Relaxed structures from a DFT study of these cases:
- Rh (Fm-3m)
- pseudomorphic Rh on Ni(110)

They can include metastable forms and reference structures, such as a clean host or a free molecule. Learned potentials proposed many of the starting structures, and made any amorphous part.

Whole layers (Ni11Rh, net moment 9.6 μB), relaxed in r2SCAN+rVV10 with the first 3 atoms held:
12
Lattice="2.4508 0 0 0 3.4659 0 0 0 34.3" pbc="T T F"
Ni 0 0 2
Ni 1.225 1.733 3.225
Ni 0 0 4.451
Ni 1.225 1.734 5.681
Ni 2.449 0.001 6.905
Ni 1.224 1.736 8.129
Ni 2.449 0.003 9.352
Ni 1.223 1.738 10.588
Ni 2.447 0.006 11.796
Ni 1.219 1.74 13.033
Ni 2.443 0.008 14.268
Rh 1.217 1.742 15.563

Whole layers (Ni11Rh, net moment 7.5 μB), relaxed in PBEsol with the first 3 atoms held:
12
Lattice="2.4489 0 0 0 3.4632 0 0 0 34.2732" pbc="T T F"
Ni 0 0 1.998
Ni 1.224 1.732 3.223
Ni 0 0 4.447
Ni 1.225 1.732 5.68
Ni 0 0 6.894
Ni 1.225 1.732 8.124
Ni 0.001 0 9.345
Ni 1.225 1.731 10.576
Ni 0.001 0 11.788
Ni 1.226 1.731 13.019
Ni 0.001 3.463 14.255
Rh 1.226 1.731 15.552

Whole layers (Ni11Rh, net moment 7.6 μB), relaxed in rev-vdW-DF2 with the first 3 atoms held:
12
Lattice="2.473 0 0 0 3.4973 0 0 0 34.6108" pbc="T T F"
Ni 0 0 2.018
Ni 1.236 1.749 3.255
Ni 0 0 4.491
Ni 1.236 1.749 5.737
Ni 0 0 6.963
Ni 1.237 1.749 8.206
Ni 0 0 9.44
Ni 1.237 1.749 10.684
Ni 0.001 0 11.907
Ni 1.237 1.749 13.151
Ni 0.001 0 14.4
Rh 1.237 1.749 15.709

Whole layers (Ni11Rh, net moment 8.5 μB), relaxed in RPBE with the first 3 atoms held:
12
Lattice="2.5128 0 0 0 3.5536 0 0 0 35.1678" pbc="T T F"
Ni 0 0 2.051
Ni 1.256 1.777 3.307
Ni 0 0 4.563
Ni 1.256 1.777 5.83
Ni 0 0 7.075
Ni 1.256 1.777 8.337
Ni 2.512 0 9.593
Ni 1.256 1.777 10.857
Ni 2.512 0 12.098
Ni 1.255 1.777 13.367
Ni 2.511 0 14.638
Rh 1.255 1.777 15.941

Whole layers (Ni11Rh2, net moment 6.9 μB), relaxed in PBEsol with the first 3 atoms held:
13
Lattice="2.4489 0 0 0 3.4632 0 0 0 34.2732" pbc="T T F"
Ni 0 0 1.998
Ni 1.224 1.732 3.223
Ni 0 0 4.447
Ni 1.224 1.732 5.68
Ni 0 0 6.891
Ni 1.224 1.732 8.121
Ni 0 0 9.342
Ni 1.224 1.732 10.565
Ni 0 0 11.79
Ni 1.224 1.732 13.007
Ni 0 0 14.232
Rh 1.224 1.732 15.608
Rh 0 0 17.022

Whole layers (Ni11Rh2, net moment 7 μB), relaxed in rev-vdW-DF2 with the first 3 atoms held:
13
Lattice="2.473 0 0 0 3.4973 0 0 0 34.6108" pbc="T T F"
Ni 0 0 2.018
Ni 1.236 1.749 3.255
Ni 0 0 4.491
Ni 1.236 1.749 5.737
Ni 0 0 6.959
Ni 1.237 1.749 8.203
Ni 0 0 9.435
Ni 1.237 1.749 10.67
Ni 0 0 11.908
Ni 1.237 1.749 13.135
Ni 0 0 14.373
Rh 1.236 1.749 15.76
Rh 0 0 17.191

Whole layers (Ni11Rh2, net moment 7.5 μB), relaxed in RPBE with the first 3 atoms held:
13
Lattice="2.5128 0 0 0 3.5536 0 0 0 35.1678" pbc="T T F"
Ni 0 0 2.051
Ni 1.256 1.777 3.307
Ni 0 0 4.563
Ni 1.256 1.777 5.83
Ni 0 0 7.07
Ni 1.256 1.777 8.334
Ni 0 0 9.588
Ni 1.256 1.777 10.841
Ni 0 0 12.1
Ni 1.256 1.777 13.344
Ni 0 0 14.602
Rh 1.256 1.777 16.002
Rh 0 0 17.421

Whole layers (Ni11Rh2, net moment 9.2 μB), relaxed in r2SCAN+rVV10 with the first 3 atoms held:
13
Lattice="2.4508 0 0 0 3.4659 0 0 0 34.3" pbc="T T F"
Ni 0 0 2
Ni 1.225 1.733 3.225
Ni 0 0 4.451
Ni 1.225 1.733 5.688
Ni 0 0 6.908
Ni 1.225 1.733 8.136
Ni 0 0 9.366
Ni 1.225 1.733 10.59
Ni 0 0 11.805
Ni 1.225 1.733 13.071
Ni 0 0 14.196
Rh 0 1.733 15.861
Rh 1.225 0 17.276

Whole layers (Ni11Rh2, net moment 9.4 μB), relaxed in r2SCAN+rVV10 with the first 3 atoms held:
13
Lattice="2.4508 0 0 0 3.4659 0 0 0 34.3" pbc="T T F"
Ni 0 0 2
Ni 1.225 1.733 3.225
Ni 0 0 4.451
Ni 1.225 1.733 5.683
Ni 2.45 0 6.905
Ni 1.224 1.733 8.132
Ni 2.449 0 9.357
Ni 1.224 1.733 10.583
Ni 2.449 0 11.81
Ni 1.224 1.733 13.029
Ni 2.449 0 14.25
Rh 1.224 1.733 15.64
Rh 2.449 0 17.098

Whole layers (Ni11Rh2, net moment 8.4 μB), relaxed in r2SCAN+rVV10 with the first 3 atoms held:
13
Lattice="2.4508 0 0 0 3.4659 0 0 0 34.3" pbc="T T F"
Ni 0 0 2
Ni 1.225 1.733 3.225
Ni 0 0 4.451
Ni 1.225 1.733 5.688
Ni 0 0 6.906
Ni 1.225 1.733 8.136
Ni 0 0 9.363
Ni 1.225 1.733 10.589
Ni 0 0 11.802
Ni 1.225 1.733 13.075
Ni 0 0 14.184
Rh 0 1.733 15.845
Rh 0 0 17.578

Whole layers (Ni11Rh2, net moment 8.6 μB), relaxed in r2SCAN+rVV10 with the first 3 atoms held:
13
Lattice="2.4508 0 0 0 3.4659 0 0 0 34.3" pbc="T T F"
Ni 0 0 2
Ni 1.225 1.733 3.225
Ni 0 0 4.451
Ni 1.227 1.733 5.683
Ni 0.003 0 6.906
Ni 1.23 1.733 8.13
Ni 0.006 0 9.357
Ni 1.233 1.733 10.583
Ni 0.008 0 11.806
Ni 1.234 1.733 13.031
Ni 0.009 0 14.258
Rh 1.234 1.733 15.633
Rh 1.234 0 17.358

Whole layers (Ni11Rh3, net moment 7 μB), relaxed in PBEsol with the first 3 atoms held:
14
Lattice="2.4489 0 0 0 3.4632 0 0 0 34.2732" pbc="T T F"
Ni 0 0 1.998
Ni 1.224 1.732 3.223
Ni 0 0 4.447
Ni 1.224 1.734 5.68
Ni 2.447 0.004 6.892
Ni 1.222 1.737 8.121
Ni 2.446 0.007 9.344
Ni 1.221 1.74 10.569
Ni 2.445 0.01 11.786
Ni 1.22 1.742 13.017
Ni 2.445 0.011 14.229
Rh 1.22 1.743 15.589
Rh 2.445 0.011 17.115
Rh 1.22 1.743 18.569

Whole layers (Ni11Rh3, net moment 7 μB), relaxed in rev-vdW-DF2 with the first 3 atoms held:
14
Lattice="2.473 0 0 0 3.4973 0 0 0 34.6108" pbc="T T F"
Ni 0 0 2.018
Ni 1.236 1.749 3.255
Ni 0 0 4.491
Ni 1.236 1.749 5.738
Ni 0 0 6.963
Ni 1.236 1.749 8.205
Ni 2.473 0 9.441
Ni 1.236 1.749 10.678
Ni 2.473 0.001 11.907
Ni 1.236 1.749 13.15
Ni 2.473 0.001 14.375
Rh 1.236 1.749 15.746
Rh 2.473 0.001 17.283
Rh 1.236 1.749 18.751

Whole layers (Ni11Rh3, net moment 7.6 μB), relaxed in RPBE with the first 3 atoms held:
14
Lattice="2.5128 0 0 0 3.5536 0 0 0 35.1678" pbc="T T F"
Ni 0 0 2.051
Ni 1.256 1.777 3.307
Ni 0 0 4.563
Ni 1.256 1.777 5.831
Ni 0 0 7.073
Ni 1.256 1.777 8.335
Ni 0 0 9.592
Ni 1.256 1.776 10.848
Ni 0 0 12.097
Ni 1.256 1.776 13.361
Ni 0 0 14.602
Rh 1.256 1.776 15.983
Rh 0 0 17.518
Rh 1.257 1.777 18.971

Whole layers (Ni11Rh3, net moment 9.4 μB), relaxed in r2SCAN+rVV10 with the first 3 atoms held:
14
Lattice="2.4508 0 0 0 3.4659 0 0 0 34.3" pbc="T T F"
Ni 0 0 2
Ni 1.225 1.733 3.225
Ni 0 0 4.451
Ni 1.225 1.732 5.686
Ni 0 0.003 6.909
Ni 1.225 1.736 8.133
Ni 0 0.002 9.365
Ni 1.225 1.735 10.589
Ni 0 0.003 11.806
Ni 1.225 1.735 13.04
Ni 2.45 0.002 14.248
Rh 1.225 1.735 15.618
Rh 2.45 0.002 17.17
Rh 2.45 1.735 18.886

Whole layers (Ni11Rh3, net moment 9.1 μB), relaxed in r2SCAN+rVV10 with the first 3 atoms held:
14
Lattice="2.4508 0 0 0 3.4659 0 0 0 34.3" pbc="T T F"
Ni 0 0 2
Ni 1.225 1.733 3.225
Ni 0 0 4.451
Ni 1.225 1.731 5.685
Ni 0 0.004 6.906
Ni 1.225 1.738 8.132
Ni 0 0.003 9.359
Ni 1.225 1.736 10.584
Ni 0 0.004 11.806
Ni 1.225 1.737 13.03
Ni 0 0.004 14.259
Rh 1.225 1.737 15.63
Rh 1.225 0.004 17.478
Rh 1.225 1.737 19.183

Whole layers (Ni11Rh3, net moment 8.6 μB), relaxed in r2SCAN+rVV10 with the first 3 atoms held:
14
Lattice="2.4508 0 0 0 3.4659 0 0 0 34.3" pbc="T T F"
Ni 0 0 2
Ni 1.225 1.733 3.225
Ni 0 0 4.451
Ni 1.226 1.731 5.684
Ni 0.001 0.005 6.909
Ni 1.227 1.738 8.132
Ni 0.002 0.002 9.362
Ni 1.228 1.736 10.591
Ni 0.003 0.004 11.802
Ni 1.228 1.736 13.041
Ni 0.003 0.003 14.251
Rh 1.229 1.736 15.612
Rh 0.003 0.003 17.17
Rh 1.229 1.736 18.641

Whole layers (Ni11Rh3, net moment 9 μB), relaxed in r2SCAN+rVV10 with the first 3 atoms held:
14
Lattice="2.4508 0 0 0 3.4659 0 0 0 34.3" pbc="T T F"
Ni 0 0 2
Ni 1.225 1.733 3.225
Ni 0 0 4.451
Ni 1.225 1.733 5.684
Ni 0 0 6.902
Ni 1.225 1.733 8.133
Ni 0 0 9.353
Ni 1.225 1.733 10.581
Ni 0 0 11.792
Ni 1.225 1.733 13.062
Ni 0 0 14.176
Rh 0 1.733 15.812
Rh 1.225 0 17.337
Rh 1.225 1.733 19.059

Whole layers (Ni11Rh3, net moment 9.7 μB), relaxed in r2SCAN+rVV10 with the first 3 atoms held:
14
Lattice="2.4508 0 0 0 3.4659 0 0 0 34.3" pbc="T T F"
Ni 0 0 2
Ni 1.225 1.733 3.225
Ni 0 0 4.451
Ni 1.225 1.73 5.687
Ni 0 0.002 6.903
Ni 1.225 1.735 8.135
Ni 0 0 9.358
Ni 1.225 1.734 10.584
Ni 0 0.001 11.797
Ni 1.225 1.734 13.066
Ni 0 0.001 14.178
Rh 0 1.734 15.809
Rh 0 0.001 17.703
Rh 1.225 1.734 19.096

Whole layers (Ni11Rh3, net moment 9.9 μB), relaxed in r2SCAN+rVV10 with the first 3 atoms held:
14
Lattice="2.4508 0 0 0 3.4659 0 0 0 34.3" pbc="T T F"
Ni 0 0 2
Ni 1.225 1.733 3.225
Ni 0 0 4.451
Ni 1.225 1.733 5.684
Ni 0 0 6.9
Ni 1.225 1.733 8.133
Ni 0 0 9.351
Ni 1.225 1.733 10.579
Ni 0 0 11.793
Ni 1.225 1.733 13.06
Ni 0 0 14.178
Rh 0 1.733 15.838
Rh 0 0 17.747
Rh 0 1.733 19.444

Whole layers (Ni11Rh, net moment 9.4 μB), relaxed in r2SCAN+rVV10 with the first 3 atoms held:
12
Lattice="2.4508 0 0 0 3.4659 0 0 0 34.3" pbc="T T F"
Ni 0 0 2
Ni 1.225 1.733 3.225
Ni 0 0 4.451
Ni 1.225 1.734 5.681
Ni 0 0.002 6.899
Ni 1.225 1.736 8.132
Ni 0 0.004 9.345
Ni 1.225 1.738 10.579
Ni 0 0.006 11.796
Ni 1.225 1.741 13.006
Rh 0 0.009 14.428
Ni 1.225 1.743 15.694

Whole layers (Ni11Rh, net moment 7.3 μB), relaxed in PBEsol with the first 3 atoms held:
12
Lattice="2.4489 0 0 0 3.4632 0 0 0 34.2732" pbc="T T F"
Ni 0 0 1.998
Ni 1.224 1.732 3.223
Ni 0 0 4.447
Ni 1.224 1.732 5.681
Ni 0 0 6.892
Ni 1.224 1.732 8.126
Ni 0 0 9.344
Ni 1.224 1.732 10.572
Ni 0 0 11.787
Ni 1.224 1.731 13.013
Rh 0 0 14.403
Ni 1.224 1.731 15.615

Whole layers (Ni11Rh, net moment 7.5 μB), relaxed in rev-vdW-DF2 with the first 3 atoms held:
12
Lattice="2.473 0 0 0 3.4973 0 0 0 34.6108" pbc="T T F"
Ni 0 0 2.018
Ni 1.236 1.749 3.255
Ni 0 0 4.491
Ni 1.236 1.749 5.738
Ni 0 0 6.961
Ni 1.237 1.749 8.207
Ni 0 0 9.437
Ni 1.237 1.749 10.678
Ni 0 0 11.904
Ni 1.237 1.749 13.142
Rh 0 0 14.545
Ni 1.237 1.749 15.779

Whole layers (Ni11Rh, net moment 8.2 μB), relaxed in RPBE with the first 3 atoms held:
12
Lattice="2.5128 0 0 0 3.5536 0 0 0 35.1678" pbc="T T F"
Ni 0 0 2.051
Ni 1.256 1.777 3.307
Ni 0 0 4.563
Ni 1.256 1.777 5.831
Ni 0 0.001 7.072
Ni 1.256 1.778 8.339
Ni 0 0.002 9.588
Ni 1.256 1.779 10.851
Ni 0 0.003 12.095
Ni 1.256 1.78 13.351
Rh 0 0.003 14.771
Ni 1.256 1.78 16.015
